Relaxed surfaces of SeIn2S2 (P-3m1)

Miller indices refer to the conventional cell with roughly a = 3.9 Å, c = 8.9 Å. A slab's termination, or an adsorbate's site, needn't be the most stable one. Unless it was free, the lattice is the bulk crystal's, which may come from another functional.

A (0001) slab (4 In, 4 S and 2 Se atoms), relaxed in r2SCAN+rVV10 with the first 4 atoms held:
10
Lattice="3.8541 0 0 -1.927 3.3377 0 0 0 29.6835" pbc="T T F"
In 0 2.225 12.131
S 1.927 1.113 13.326
S 0 2.225 16.357
In 1.927 1.113 17.553
S 0 2.225 7.164
In 1.927 1.113 8.364
Se 0 0 10.247
Se 0 0 19.436
In 0 2.225 21.32
S 1.927 1.113 22.52
